Relaxed structures: P63/mmc Os(0001) on P63/mmc Mg(0001)

4 cells of Os(0001) on 3 of Mg(0001), with [2-1-10] along [1-100]; the film is strained by −0.3% and −0.3% in the plane and +0.3% along its normal. The learned potential PET-MAD placed the film on the substrate, for up to three pairs of terminations. DFT then relaxed up to 6 Å on each side of the interface, with the rest of the substrate held and the rest of the film rigid, and the same atoms of each slab alone.

The interface (Mg15Os24), relaxed in r2SCAN+rVV10:
39
Lattice="0 5.4417 0 -4.7126 -2.7208 0 0 0 38.4" pbc="T T F"
Mg -3.142 -1.814 7.492
Mg -1.571 0.907 7.492
Mg 0 3.628 7.492
Mg -4.711 -0.908 10.108
Mg -3.14 1.813 10.108
Mg -1.57 4.534 10.108
Mg -3.142 -1.814 12.706
Mg -1.571 0.907 12.706
Mg 0 3.628 12.706
Mg -3.137 1.81 15.24
Mg -4.712 -0.912 15.284
Mg -1.568 4.536 15.284
Mg -4.604 0.943 17.849
Mg -3.125 3.504 17.845
Mg -1.647 0.962 17.853
Os -0.741 0.38 20.249
Os -3.145 1.784 20.207
Os -0.852 3.131 20.245
Os -3.157 -0.885 20.253
Os -3.948 0.432 22.341
Os -1.574 1.773 22.338
Os -3.924 3.149 22.343
Os -1.581 4.51 22.336
Os -3.155 -0.938 24.477
Os -0.793 0.416 24.478
Os -3.152 1.777 24.475
Os -0.803 3.136 24.478
Os -3.926 0.44 26.668
Os -1.57 1.801 26.668
Os -3.926 3.161 26.668
Os -1.57 4.522 26.668
Os -3.139 -0.922 28.851
Os -0.782 0.438 28.851
Os -3.139 1.799 28.851
Os -0.782 3.159 28.851
Os -3.924 0.439 30.941
Os -1.568 1.799 30.941
Os -3.924 3.16 30.941
Os -1.568 4.52 30.941

The strained slab of P63/mmc Os(0001) alone (Os24), relaxed in r2SCAN+rVV10:
24
Lattice="0 5.4417 0 -4.7126 -2.7208 0 0 0 24" pbc="T T F"
Os -3.162 -0.963 6.673
Os -0.805 0.398 6.673
Os -3.162 1.758 6.673
Os -0.805 3.118 6.673
Os -3.945 0.401 8.745
Os -1.589 1.762 8.745
Os -3.945 3.122 8.745
Os -1.589 4.482 8.745
Os -3.163 -0.966 10.895
Os -0.807 0.395 10.895
Os -3.163 1.755 10.895
Os -0.807 3.115 10.895
Os -3.939 0.412 13.079
Os -1.583 1.772 13.079
Os -3.939 3.132 13.079
Os -1.583 4.493 13.079
Os -3.152 -0.951 15.262
Os -0.795 0.41 15.262
Os -3.152 1.77 15.262
Os -0.795 3.131 15.262
Os -3.937 0.41 17.353
Os -1.581 1.77 17.353
Os -3.937 3.131 17.353
Os -1.581 4.491 17.353
